Relaxed surfaces of V6O13 (C2/m)

Miller indices refer to the conventional cell with roughly a = 11.9 Å, b = 3.7 Å, c = 10.1 Å, beta = 100.9°. A slab's termination, or an adsorbate's site, needn't be the most stable one. Unless it was free, the lattice is the bulk crystal's, which may come from another functional.

A (110) slab (39 O and 18 V atoms, net moment 12 μB), relaxed in r2SCAN:
57
Lattice="6.208 0 0 -1.8073 9.9681 0 0 0 24.1824" pbc="T T F"
O 0.96 6.235 7.322
O 2.758 0.003 7.624
O 2.687 4.158 7.82
O 2.886 8.053 7.894
O 4.572 2.014 7.978
V 2.752 6.377 7.966
O 4.57 5.717 8.131
O 0.112 0.07 8.175
V 4.469 0.041 8.278
V 4.492 3.643 8.423
V -0.019 6.308 8.736
O 0.101 4.066 8.861
O -0.248 7.964 8.913
V -0.208 9.875 8.929
O 1.688 1.926 9.153
V 1.756 3.556 9.256
O 1.854 6.037 9.517
O 2.226 9.921 9.842
O 3.655 3.658 9.994
O -0.238 5.992 10.711
O -0.176 9.835 10.803
O 1.591 3.918 11.171
V 1.588 6.213 11.416
O 1.646 7.844 11.598
V 1.623 9.799 11.73
O 3.458 1.771 11.822
O 3.365 5.727 11.848
V 3.452 3.413 11.908
O 3.324 9.773 12.091
O 5.091 3.85 12.335
V 5.004 6.165 12.274
O -1.21 7.806 12.361
V -1.182 9.747 12.452
O 0.602 1.734 12.585
V 0.66 3.364 12.767
O 0.657 5.659 13.012
O 0.617 9.711 13.38
O 2.486 3.585 13.472
O 4.801 5.919 14.188
O 4.422 9.625 14.341
O 0.394 3.541 14.665
V 0.492 6.022 14.926
O 0.56 7.651 15.03
O 2.496 1.614 15.27
O 2.147 5.511 15.322
V 0.649 9.671 15.253
V 2.267 3.269 15.447
V 3.965 5.935 15.759
V 3.987 9.537 15.904
O 2.136 9.507 16.008
O 3.886 3.86 16.051
V -0.504 3.2 16.217
O 3.884 7.564 16.204
O 5.57 1.525 16.288
O -0.439 5.42 16.363
O -0.51 9.575 16.558
O 1.288 3.343 16.861

A (31-1) slab (52 O and 24 V atoms, net moment 16 μB), relaxed in r2SCAN:
76
Lattice="8.0788 0 0 -3.8701 10.0506 0 0 0 24.997" pbc="T T F"
O 3.604 5.182 6.392
O -0.196 6.718 7.003
V -0.252 8.413 7.652
O 5.182 3.454 7.758
V 3.733 4.384 7.755
O 2.34 3.312 7.949
O -0.254 3.521 7.962
V -0.225 5.303 8.088
O 1.141 9.103 8.286
O -1.586 8.966 8.482
O 3.888 9.288 8.657
O -1.575 5.536 9.035
V 6.332 2.965 9.145
O 1.112 5.458 9.096
O 6.177 1.331 9.25
O 3.877 5.534 9.165
V 1.292 3 9.389
O 1.294 1.365 9.512
V 2.518 9.467 9.552
V -2.687 9.489 10.009
O 2.365 7.613 10.073
V 2.404 5.996 10.334
O -0.32 3.35 10.433
O -2.744 7.581 10.395
V 5.336 5.948 10.474
O 2.41 3.626 10.581
O 5.347 3.676 10.63
O 3.825 9.727 11.059
O -1.442 9.707 11.202
O 1.36 9.727 11.277
O 3.826 5.657 11.633
V 3.831 3.368 11.812
O -1.38 5.676 11.797
O 1.405 5.896 11.945
O 3.758 1.746 12.021
V -1.219 3.395 12.102
V -0.07 9.84 12.313
O 6.835 1.78 12.395
O -0.145 7.896 12.602
V 2.89 9.887 12.684
V -0.17 6.282 12.895
O 2.932 7.931 12.976
O 5.285 3.78 13.052
O -0.009 4 13.2
V 2.859 6.308 13.185
O 2.864 4.019 13.364
O 1.46 10 13.72
O -3.817 10.02 13.795
O -1.005 10 13.938
O 1.343 6 14.367
O 4.28 6.051 14.416
V 1.354 3.729 14.523
O 1.355 2.095 14.602
O -1.069 6.326 14.564
V 4.286 3.68 14.663
O 4.325 2.063 14.924
V 1.298 0.187 14.988
V 4.172 0.209 15.445
O -2.683 8.311 15.485
V 5.398 6.676 15.608
O 0.513 8.345 15.747
O 2.813 4.143 15.832
O 5.578 4.218 15.901
V 0.358 6.711 15.852
O 0.186 4.14 15.962
O 2.802 0.389 16.34
O 0.198 0.71 16.515
O 5.549 0.574 16.711
V -1.164 4.374 16.91
O -1.134 6.156 17.035
O 4.35 6.364 17.048
V 2.957 5.292 17.242
O 1.508 6.222 17.239
V 6.942 1.263 17.345
O 6.886 2.958 17.994
O 3.086 4.494 18.605

A (40-1) slab (52 O and 24 V atoms, net moment 16 μB), relaxed in r2SCAN:
76
Lattice="3.6557 0 0 1.8278 20.0208 0 0 0 26.4853" pbc="T T F"
O 3.656 9.66 7.003
O 1.828 7.514 7.146
O 3.656 12.633 7.328
V 3.656 7.871 7.396
V 3.656 11.089 8.012
O 3.656 16.057 8.271
O 1.828 11.03 8.379
V 3.656 14.373 8.352
O 1.828 0.624 8.501
O 1.828 14.035 8.655
O 3.656 6.916 9.004
O 1.828 4.897 9.348
V 1.828 6.81 9.706
O 1.828 8.664 9.744
O 3.656 10.66 9.866
V 1.828 0.464 10.049
O 3.656 18.444 9.976
V 3.656 16.816 10.094
O 3.656 14.299 10.226
V 1.828 10.27 10.303
O 1.828 16.32 10.425
O 1.828 2.411 10.451
O 3.656 0.377 10.627
V 1.828 13.873 10.6
V 1.828 4.025 10.79
O 1.828 12.281 10.756
O 3.656 4.273 11.261
O 1.828 6.562 11.36
O 1.828 10.079 11.942
O 3.656 16.458 11.994
O 1.828 14.356 12.346
O 1.828 0.23 12.48
V 1.828 16.643 12.463
V 3.656 0.234 12.608
O 1.828 18.28 12.637
O 1.828 4.306 12.849
O 3.656 2.17 12.893
V 3.656 3.788 13.156
V 1.828 6.541 13.33
O 3.656 6.023 13.637
O 1.828 8.159 13.592
O 1.828 12.069 13.849
V 1.828 10.095 13.877
O 3.656 10.099 14.005
V 1.828 13.707 14.022
O 1.828 15.994 14.14
O 3.656 0.25 14.544
O 3.656 13.892 14.491
O 3.656 3.767 15.126
O 1.828 6.056 15.225
V 3.656 6.304 15.695
O 1.828 18.069 15.729
O 1.828 9.952 15.859
V 1.828 16.477 15.885
O 3.656 7.918 16.034
O 1.828 14.029 16.06
V 3.656 0.059 16.182
O 3.656 16.051 16.259
V 3.656 9.865 16.436
V 3.656 13.534 16.391
O 3.656 11.905 16.51
O 3.656 19.69 16.62
O 3.656 1.665 16.741
V 3.656 3.52 16.779
O 3.656 5.432 17.137
O 1.828 3.413 17.482
O 1.828 16.315 17.831
O 3.656 9.705 17.984
V 3.656 15.977 18.133
O 1.828 19.32 18.106
O 3.656 14.293 18.215
V 3.656 19.261 18.473
V 1.828 2.458 19.089
O 3.656 17.717 19.157
O 3.656 2.815 19.339
O 1.828 0.669 19.482

A (100) slab (26 O and 12 V atoms, net moment 8 μB), relaxed in r2SCAN with the first 15 atoms held:
38
Lattice="3.6557 0 0 0 10.1306 0 0 0 27.6804" pbc="T T F"
O 0 0.718 11.741
O 1.828 2.725 11.781
V 1.828 0.776 12.126
O 0 7.065 12.433
O 1.828 8.998 12.516
V 1.828 7.378 12.817
O 1.828 5.097 13.109
O 1.828 1.108 13.84
O 1.828 7.249 14.572
V 1.828 4.968 14.864
O 1.828 3.347 15.164
O 0 5.281 15.247
V 1.828 1.439 15.555
O 0 1.497 15.939
O 1.828 9.621 15.9
O 0 4.105 7.462
O 0 9.903 7.926
V 0 3.696 8.978
O 0 2.022 9.197
V 0 0.181 9.429
O 1.828 4.103 9.42
O 1.828 0.231 10.002
O 0 8.339 9.952
V 0 6.842 10.601
O 0 4.74 10.82
O 1.828 6.49 10.953
V 1.828 4.307 11.347
V 1.828 8.05 16.409
O 1.828 5.854 16.765
O 0 7.599 17.023
V 0 5.488 17.091
O 1.828 2.018 17.565
V 0 2.005 17.712
O 0 3.988 17.858
O 1.828 8.557 18.287
O 0 0.5 18.736
V 0 8.876 18.746
O 0 8.385 20.232

A (100) slab (52 O and 24 V atoms, net moment 16 μB), relaxed in r2SCAN:
76
Lattice="3.6557 0 0 0 20.2612 0 0 0 26.2171" pbc="T T F"
O 0 0.103 7.031
O 0 15.772 8.042
O 0 6.104 8.226
O 0 12.085 8.329
O 0 2.382 8.414
V 0 0.391 8.563
V 0 4.05 8.605
V 0 14.179 8.579
O 1.828 4.327 8.866
O 0 8.721 8.906
O 1.828 13.952 8.913
O 1.828 0.414 9.126
O 0 18.56 9.052
V 0 10.698 9.266
V 0 7.166 9.511
O 1.828 10.518 9.526
V 0 17.025 9.598
O 1.828 6.885 10.06
O 1.828 16.586 10.071
O 0 4.506 10.422
O 0 14.664 10.385
V 1.828 4.231 10.815
V 1.828 14.369 10.84
O 0 0.649 10.891
V 1.828 0.648 11.101
O 1.828 2.634 11.062
O 0 10.936 11.087
O 1.828 12.819 11.316
O 0 7.12 11.535
O 0 17.163 11.551
O 1.828 19.054 11.591
V 1.828 10.922 11.669
O 1.828 9.038 11.929
V 1.828 7.389 12.007
V 1.828 17.443 11.958
O 1.828 5.157 12.383
O 1.828 15.237 12.468
O 1.828 1.049 12.938
O 1.828 11.297 13.279
O 1.828 17.37 13.749
O 1.828 7.189 13.835
V 1.828 4.956 14.211
O 1.828 3.307 14.288
V 1.828 15.163 14.259
V 1.828 1.424 14.548
O 1.828 13.553 14.626
O 0 5.226 14.682
O 0 15.443 14.666
O 1.828 19.788 14.901
O 0 1.409 15.13
V 1.828 11.698 15.116
O 1.828 9.712 15.156
O 0 11.697 15.326
V 1.828 8.114 15.402
V 1.828 18.238 15.377
O 0 7.84 15.795
O 0 17.943 15.832
O 1.828 16.021 16.146
O 1.828 5.46 16.157
V 0 15.582 16.619
O 1.828 1.828 16.691
V 0 5.18 16.706
V 0 1.647 16.951
O 1.828 11.932 17.091
O 0 14.047 17.165
O 0 3.624 17.311
O 1.828 18.654 17.304
O 1.828 8.019 17.351
V 0 8.295 17.612
V 0 18.427 17.638
V 0 11.955 17.654
O 0 9.964 17.803
O 0 0.261 17.888
O 0 6.242 17.991
O 0 16.835 18.175
O 0 12.243 19.186

A (111) slab (52 O and 24 V atoms, net moment 16 μB), relaxed in r2SCAN with the first 31 atoms held:
76
Lattice="6.208 0 0 -0.731 10.7451 0 0 0 28.2682" pbc="T T F"
O 0 0 11.548
O 4.565 2 11.816
O 2.624 4.162 12.05
V 0.938 10.546 12.022
O 0.796 6.292 12.309
V 4.558 3.527 12.435
O 2.899 10.315 12.58
O 1.645 1.636 12.761
V 2.672 6.285 12.93
O -0.025 3.759 13.07
O 4.425 5.669 13.262
V 1.729 3.144 13.402
O 2.756 7.792 13.571
O 0.771 9.859 13.752
V -0.158 5.901 13.897
O 3.604 3.136 14.023
O 1.777 5.267 14.282
V 2.732 9.627 14.31
O -0.165 7.428 14.516
O 4.401 9.428 14.784
O 3.489 0.683 15.052
O 1.548 2.845 15.286
V -0.138 9.23 15.258
O -0.28 4.975 15.545
V 3.482 2.211 15.671
O 1.823 8.998 15.816
O 0.569 0.32 15.997
V 1.596 4.968 16.166
O 5.107 2.442 16.306
O 3.349 4.352 16.498
V 0.652 1.827 16.638
O 3.899 1.325 7.538
O 1.016 1.3 7.777
V 5.535 1.862 8.142
O 5.562 3.564 8.246
V 2.535 1.467 8.7
O 3.813 5.732 8.793
O 1.859 7.66 9.108
O 2.613 3.045 9.255
V 5.497 5.081 9.347
O 5.322 1.253 9.626
O 1.016 5.15 9.69
V 3.633 7.609 9.659
O 5.517 7.009 9.979
O 2.642 0.502 10.146
V 2.784 4.724 10.114
O 3.848 9.202 10.136
V 0.948 7.293 10.581
O 4.699 4.375 10.735
O 2.859 6.623 11.048
V 4.562 0.2 11.081
O 0.927 8.791 11.264
O 1.684 6.478 16.787
O -0.523 8.651 16.95
V 4.985 4.64 17.13
O 2.504 1.798 17.269
O 0.656 3.941 17.608
V 1.797 8.29 17.624
O 5.023 6.18 17.73
O 3.3 7.964 18.231
O 1.798 10.067 18.257
O 0.415 1.309 18.441
V 5.193 8.002 18.421
O 4.73 3.867 18.872
O 0.692 7.747 18.92
V 2.329 0.807 19.001
O 4.912 9.599 19.426
V 0.579 3.562 19.503
O 2.209 2.847 19.671
O 3.938 1.079 19.799
V 5.823 0.489 19.855
V 4.025 3.027 20.229
O 0.694 4.936 20.235
O 1.401 0.371 20.402
O 5.804 2.421 20.626
O 3.789 3.928 21.495

A (201) slab (39 O and 18 V atoms, net moment 12 μB), relaxed in r2SCAN:
57
Lattice="3.6557 0 0 -1.8278 12.6597 0 0 0 28.8605" pbc="T T F"
O 0 3.099 7.323
O 0 7.456 7.386
O 0 11.463 7.956
V 1.828 11.411 8.503
V 0 3.69 8.783
V 0 7.182 8.932
O 1.828 4.281 8.983
O 1.828 7.106 9.362
O 1.828 9.997 9.4
O 1.828 12.564 9.687
O 0 2.463 9.916
O 0 5.493 9.971
O 0 8.475 10.34
V 1.828 5.33 10.623
V 1.828 8.691 10.728
V 0 1.07 11.17
O 1.828 1.222 11.447
O 1.828 4.167 11.789
O 1.828 6.949 11.876
O 1.828 9.548 12.193
O 1.828 12.182 12.377
O 0 2.328 12.687
V 1.828 2.622 13.038
V 1.828 7.527 13.548
V 1.828 10.964 13.473
O 0 7.986 13.704
O 0 10.856 14.051
O 1.828 1.111 14.335
O 1.828 3.667 14.43
O 1.828 6.222 14.526
O 1.828 9.137 14.809
O 1.828 12.007 15.157
V 0 12.466 15.313
V 0 9.029 15.388
V 1.828 4.711 15.823
O 0 5.006 16.173
O 0 7.811 16.484
O 0 10.445 16.668
O 1.828 0.384 16.984
O 1.828 3.166 17.072
O 1.828 6.112 17.413
V 0 6.264 17.69
V 0 11.302 18.132
V 1.828 2.003 18.238
O 1.828 11.518 18.52
O 0 1.84 18.889
O 0 4.871 18.944
O 0 7.429 19.173
O 1.828 0.228 19.498
O 0 9.996 19.46
V 0 0.152 19.928
O 1.828 3.053 19.877
V 0 3.643 20.078
V 0 8.582 20.357
O 1.828 8.53 20.905
O 0 4.235 21.537
O 1.828 12.537 21.475
